Relaxed crystal structures

CoSc2VN4 (Cmcm), relaxed in r2SCAN:
{"group": "Cmcm", "cell": {"a": 7.417, "b": 5.898, "c": 7.443}, "sites": [["Co", "4c", 0, 0.2256, 0.25], ["Sc", "8e", 0.2623, 0, 0], ["V", "4c", 0, 0.7776, 0.25], ["N", "8f", 0, 0.2419, 0.0014], ["N", "8g", 0.249, 0.2453, 0.25]]}

CoSc2VN4 (P1), relaxed in r2SCAN:
{"group": "P1", "cell": {"a": 5.307, "b": 6.109, "c": 10.458, "alpha": 98.49, "beta": 95.36, "gamma": 90.07}, "sites": [["Co", "1a", 0, 0, 0], ["Co", "1a", 0.0028, 0.5041, 0.0007], ["Co", "1a", 0.4997, 0.271, 0], ["Co", "1a", 0.5128, 0.7607, 0.0037], ["Sc", "1a", 0.2207, 0.3167, 0.2255], ["Sc", "1a", 0.2216, 0.818, 0.2242], ["Sc", "1a", 0.3171, 0.4471, 0.7245], ["Sc", "1a", 0.3166, 0.9432, 0.7224], ["Sc", "1a", 0.7184, 0.0683, 0.2241], ["Sc", "1a", 0.7215, 0.5684, 0.2269], ["Sc", "1a", 0.8138, 0.695, 0.7248], ["Sc", "1a", 0.8155, 0.1936, 0.7212], ["V", "1a", 0.4342, 0.1304, 0.4692], ["V", "1a", 0.4348, 0.6301, 0.4692], ["V", "1a", 0.9353, 0.3807, 0.4699], ["V", "1a", 0.9352, 0.8802, 0.4694], ["N", "1a", 0.0029, 0.4704, 0.8295], ["N", "1a", 0.0052, 0.9744, 0.8295], ["N", "1a", 0.0771, 0.0998, 0.3498], ["N", "1a", 0.0781, 0.6001, 0.3498], ["N", "1a", 0.1218, 0.1596, 0.5827], ["N", "1a", 0.1217, 0.659, 0.5826], ["N", "1a", 0.3633, 0.0371, 0.096], ["N", "1a", 0.3646, 0.5335, 0.0966], ["N", "1a", 0.5014, 0.7215, 0.8267], ["N", "1a", 0.5053, 0.2195, 0.829], ["N", "1a", 0.5784, 0.8493, 0.3495], ["N", "1a", 0.5786, 0.3489, 0.3499], ["N", "1a", 0.6235, 0.9087, 0.5828], ["N", "1a", 0.6236, 0.4089, 0.5831], ["N", "1a", 0.8646, 0.2865, 0.0947], ["N", "1a", 0.8679, 0.7857, 0.0961]]}

CoSc2VN4 (P21/c), relaxed in r2SCAN:
{"group": "P2_1/n", "cell": {"a": 5.998, "b": 10.059, "c": 5.186, "beta": 90.23}, "sites": [["Sc", "4e", 0.1196, 0.1473, 0.0947], ["Sc", "4e", 0.6186, 0.139, 0.0986], ["V", "4e", 0.1311, 0.8954, 0.3981], ["Co", "4e", 0.6377, 0.8847, 0.4309], ["N", "4e", 0.1333, 0.7639, 0.151], ["N", "4e", 0.6312, 0.7545, 0.1481], ["N", "4e", 0.3709, 0.9966, 0.2625], ["N", "4e", 0.8852, 0.9923, 0.2632]]}

CoSc2VN4 (Pmn21), relaxed in r2SCAN:
{"group": "Pmn2_1", "cell": {"a": 3.028, "b": 5.234, "c": 10.134}, "sites": [["Sc", "2a", 0, 0.8214, 0.143], ["Sc", "2a", 0, 0.3446, 0.3461], ["V", "2a", 0, 0.1538, 0.9013], ["Co", "2a", 0, 0.6769, 0.5978], ["N", "2a", 0, 0.9164, 0.7577], ["N", "2a", 0, 0.398, 0.7455], ["N", "2a", 0, 0.4867, -0.0045], ["N", "2a", 0, 1.0013, 0.4844]]}

CoSc2VN4 (P-1), relaxed in r2SCAN:
{"group": "P-1", "cell": {"a": 6, "b": 5.509, "c": 5.273, "alpha": 105.6, "beta": 90.08, "gamma": 74.67}, "sites": [["Sc", "2i", 0.0494, 0.2995, 0.6925], ["Sc", "2i", 0.5536, 0.2867, 0.6917], ["V", "2i", 0.1836, 0.7959, 0.8206], ["Co", "2i", 0.6781, 0.7857, 0.8446], ["N", "2i", 0.2455, 0.5239, 0.5137], ["N", "2i", 0.246, 0.5179, 0.0011], ["N", "2i", 0.3721, 0.9823, 0.7352], ["N", "2i", 0.8926, 0.977, 0.7557]]}

CoSc2VN4 (C2/m), relaxed in r2SCAN:
{"group": "C2/m", "cell": {"a": 11.181, "b": 6.266, "c": 5.236, "beta": 93.2}, "sites": [["Sc", "2a", 0, 0, 0], ["Sc", "2b", 0, 0.5, 0], ["Sc", "4e", 0.25, 0.25, 0], ["V", "4i", 0.3472, 0, 0.4113], ["Co", "4i", 0.1442, 0, 0.59], ["N", "4i", 0.193, 0, 0.2467], ["N", "4i", 0.3233, 0, 0.75], ["N", "8j", 0.4152, 0.2323, 0.2401]]}

LiSc2VN4 (C2/m), no spin, relaxed in r2SCAN:
{"group": "C2/m", "cell": {"a": 11.305, "b": 6.291, "c": 5.206, "beta": 93.3}, "sites": [["Sc", "2a", 0, 0, 0], ["Sc", "2b", 0, 0.5, 0], ["Sc", "4e", 0.25, 0.25, 0], ["V", "4i", 0.3464, 0, 0.4073], ["Li", "4i", 0.1347, 0, 0.5722], ["N", "4i", 0.1993, 0, 0.2426], ["N", "4i", 0.3264, 0, 0.7414], ["N", "8j", 0.4139, 0.2319, 0.2345]]}

LiSc2VN4 (P21/c), no spin, relaxed in r2SCAN:
{"group": "P2_1/n", "cell": {"a": 6.052, "b": 10.217, "c": 5.295, "beta": 89.26}, "sites": [["Sc", "4e", 0.1205, 0.1525, 0.1087], ["Sc", "4e", 0.6216, 0.1428, 0.1109], ["V", "4e", 0.1287, 0.9022, 0.364], ["Li", "4e", 0.6263, 0.8926, 0.3903], ["N", "4e", 0.1292, 0.7671, 0.1354], ["N", "4e", 0.6314, 0.739, 0.1174], ["N", "4e", 0.3586, 0.9928, 0.2386], ["N", "4e", 0.8915, 0.9918, 0.2654]]}

CoSc2VN4 (P21/c), relaxed in r2SCAN:
{"group": "P2_1/n", "cell": {"a": 6, "b": 5.186, "c": 10.536, "beta": 107.39}, "sites": [["Sc", "4e", 0.1981, 0.0919, 0.1467], ["Sc", "4e", 0.6932, 0.1, 0.1399], ["V", "4e", 0.0787, 0.3989, 0.8959], ["Co", "4e", 0.5756, 0.4309, 0.8847], ["N", "4e", 0.0084, 0.1515, 0.7639], ["N", "4e", 0.4969, 0.1481, 0.7546], ["N", "4e", 0.3703, 0.2626, 0.9967], ["N", "4e", 0.8822, 0.2633, 0.9922]]}

CoSc2VN4 (P-1), relaxed in r2SCAN:
{"group": "P-1", "cell": {"a": 5.995, "b": 5.59, "c": 5.988, "alpha": 114.16, "beta": 60.32, "gamma": 106.52}, "sites": [["Sc", "2i", 0.3539, 0.2942, 0.6911], ["Sc", "2i", 0.8449, 0.2786, 0.6922], ["V", "2i", 0.165, 0.7944, 0.8245], ["Co", "2i", 0.6573, 0.7778, 0.8444], ["N", "2i", 0.2488, 0.5169, 0.5069], ["N", "1c", 0, 0.5, 0], ["N", "1e", 0.5, 0.5, 0], ["N", "2i", 0.4876, 0.9823, 0.754], ["N", "2i", 0.0109, 0.9866, 0.751]]}

CoSc2VN4 (P-1), relaxed in r2SCAN:
{"group": "P-1", "cell": {"a": 6.2, "b": 6.197, "c": 5.245, "alpha": 91.5, "beta": 125.42, "gamma": 89.1}, "sites": [["V", "2i", 0.757, 0.8512, 0.7096], ["Co", "2i", 0.2293, 0.3409, 0.734], ["Sc", "2i", 0.2562, 0.873, 0.7556], ["Sc", "2i", 0.7478, 0.3747, 0.7473], ["N", "2i", 0.9922, 0.6345, 0.7461], ["N", "2i", 0.49, 0.125, 0.732], ["N", "2i", 0.9799, 0.1019, 0.754], ["N", "2i", 0.5406, 0.6577, 0.7548]]}

LiSc2VN4 (P-1), no spin, relaxed in r2SCAN:
{"group": "P-1", "cell": {"a": 6.224, "b": 6.217, "c": 5.291, "alpha": 90.39, "beta": 125.95, "gamma": 89.78}, "sites": [["V", "2i", 0.7526, 0.8442, 0.73], ["Li", "2i", 0.2426, 0.3562, 0.7546], ["Sc", "2i", 0.2515, 0.8816, 0.7501], ["Sc", "2i", 0.7476, 0.3682, 0.7471], ["N", "2i", 0.9789, 0.6508, 0.7525], ["N", "2i", 0.488, 0.1249, 0.7267], ["N", "2i", 0.9901, 0.112, 0.7594], ["N", "2i", 0.5313, 0.6591, 0.7453]]}

CoSc2VN4 (P-1), relaxed in HSE06:
{"group": "P-1", "cell": {"a": 6.178, "b": 6.172, "c": 5.298, "alpha": 90.01, "beta": 125.61, "gamma": 89.8}, "sites": [["V", "2i", 0.7386, 0.8649, 0.7527], ["Co", "2i", 0.2332, 0.3633, 0.7367], ["Sc", "2i", 0.2462, 0.876, 0.75], ["Sc", "2i", 0.7558, 0.3727, 0.7556], ["N", "2i", 0.9916, 0.632, 0.7473], ["N", "2i", 0.5007, 0.1186, 0.7376], ["N", "2i", 0.9917, 0.1118, 0.7588], ["N", "2i", 0.5284, 0.6527, 0.7518]]}

CoSc2VN4 (P-1), relaxed in HSE06:
{"group": "P-1", "cell": {"a": 5.987, "b": 5.513, "c": 5.283, "alpha": 105.33, "beta": 90.01, "gamma": 74.6}, "sites": [["Sc", "2i", 0.05, 0.2979, 0.6946], ["Sc", "2i", 0.5554, 0.2846, 0.6924], ["V", "2i", 0.1827, 0.7936, 0.816], ["Co", "2i", 0.6768, 0.7865, 0.8483], ["N", "2i", 0.2444, 0.5283, 0.5166], ["N", "2i", 0.2451, 0.5209, -0.0009], ["N", "2i", 0.3685, 0.9814, 0.7301], ["N", "2i", 0.8945, 0.9776, 0.7548]]}

CoSc2VN4 (P-1), relaxed in r2SCAN:
{"group": "P-1", "cell": {"a": 3.15, "b": 5.455, "c": 30.842, "alpha": 89.77, "beta": 89.77, "gamma": 89.62}, "sites": [["Co", "2i", 0.2436, 0.0786, 0.1554], ["Co", "2i", 0.2508, 0.4073, 0.0743], ["Co", "2i", 0.2476, 0.6644, 0.9997], ["Sc", "2i", 0.2412, 0.4143, 0.669], ["Sc", "2i", 0.2428, 0.7503, 0.2474], ["Sc", "2i", 0.2467, 0.0813, 0.5846], ["Sc", "2i", 0.25, 0.7503, 0.5], ["Sc", "2i", 0.2534, 0.0896, 0.3309], ["Sc", "2i", 0.2535, 0.4191, 0.4156], ["V", "2i", 0.249, 0.0866, 0.9256], ["V", "2i", 0.2558, 0.4254, 0.8444], ["V", "2i", 0.3126, 0.7626, 0.7528], ["N", "2i", 0.2476, 0.4213, 0.1366], ["N", "2i", 0.2527, 0.1154, 0.2177], ["N", "2i", 0.2465, 0.7472, 0.6269], ["N", "2i", 0.2486, 0.416, 0.5423], ["N", "2i", 0.253, 0.7564, 0.0576], ["N", "2i", 0.2516, 0.0845, 0.4578], ["N", "2i", 0.2467, 0.7705, 0.9437], ["N", "2i", 0.253, 0.1016, 0.8652], ["N", "2i", 0.2553, 0.7529, 0.3733], ["N", "2i", 0.2562, 0.076, 0.7114], ["N", "2i", 0.2579, 0.4333, 0.7883], ["N", "2i", 0.2708, 0.4199, 0.2898]]}

CoVN2 (Pna21), relaxed in r2SCAN:
{"group": "Pna2_1", "cell": {"a": 5.34, "b": 6.201, "c": 5.177}, "sites": [["V", "4a", 0.081, 0.1264, 0], ["Co", "4a", 0.089, 0.6253, -0.0027], ["N", "4a", 0.0666, 0.1161, 0.3554], ["N", "4a", 0.089, 0.6326, 0.3814]]}

CoSc2VN4 (P21/c), relaxed in r2SCAN+rVV10:
{"group": "P2_1/n", "cell": {"a": 5.981, "b": 5.176, "c": 10.512, "beta": 107.33}, "sites": [["Sc", "4e", 0.1981, 0.0922, 0.1466], ["Sc", "4e", 0.6933, 0.0999, 0.1397], ["V", "4e", 0.0786, 0.3994, 0.8957], ["Co", "4e", 0.5755, 0.4307, 0.885], ["N", "4e", 0.0082, 0.1517, 0.7635], ["N", "4e", 0.4971, 0.1486, 0.7546], ["N", "4e", 0.3707, 0.2623, 0.9965], ["N", "4e", 0.882, 0.2627, 0.9924]]}

CoSc2VN4 (P-1), relaxed in r2SCAN+rVV10:
{"group": "P-1", "cell": {"a": 3.141, "b": 5.442, "c": 30.752, "alpha": 89.82, "beta": 89.85, "gamma": 89.64}, "sites": [["Co", "2i", 0.2406, 0.0768, 0.1552], ["Co", "2i", 0.2464, 0.4054, 0.0741], ["Co", "2i", 0.2493, 0.6667, 0.9998], ["Sc", "2i", 0.2429, 0.4151, 0.6693], ["Sc", "2i", 0.2409, 0.7494, 0.247], ["Sc", "2i", 0.2476, 0.0818, 0.5847], ["Sc", "2i", 0.25, 0.7503, 0.5], ["Sc", "2i", 0.2515, 0.0886, 0.3307], ["Sc", "2i", 0.2526, 0.4186, 0.4155], ["V", "2i", 0.2532, 0.0881, 0.9257], ["V", "2i", 0.2587, 0.4273, 0.8447], ["V", "2i", 0.3109, 0.7638, 0.7531], ["N", "2i", 0.2443, 0.4182, 0.1363], ["N", "2i", 0.2493, 0.1146, 0.2175], ["N", "2i", 0.2478, 0.7479, 0.6271], ["N", "2i", 0.249, 0.4162, 0.5424], ["N", "2i", 0.2485, 0.7537, 0.0578], ["N", "2i", 0.2511, 0.0843, 0.4577], ["N", "2i", 0.2515, 0.7708, 0.9437], ["N", "2i", 0.2565, 0.1028, 0.8652], ["N", "2i", 0.2538, 0.7522, 0.3731], ["N", "2i", 0.2577, 0.077, 0.7117], ["N", "2i", 0.26, 0.4356, 0.7885], ["N", "2i", 0.2674, 0.4184, 0.2895]]}
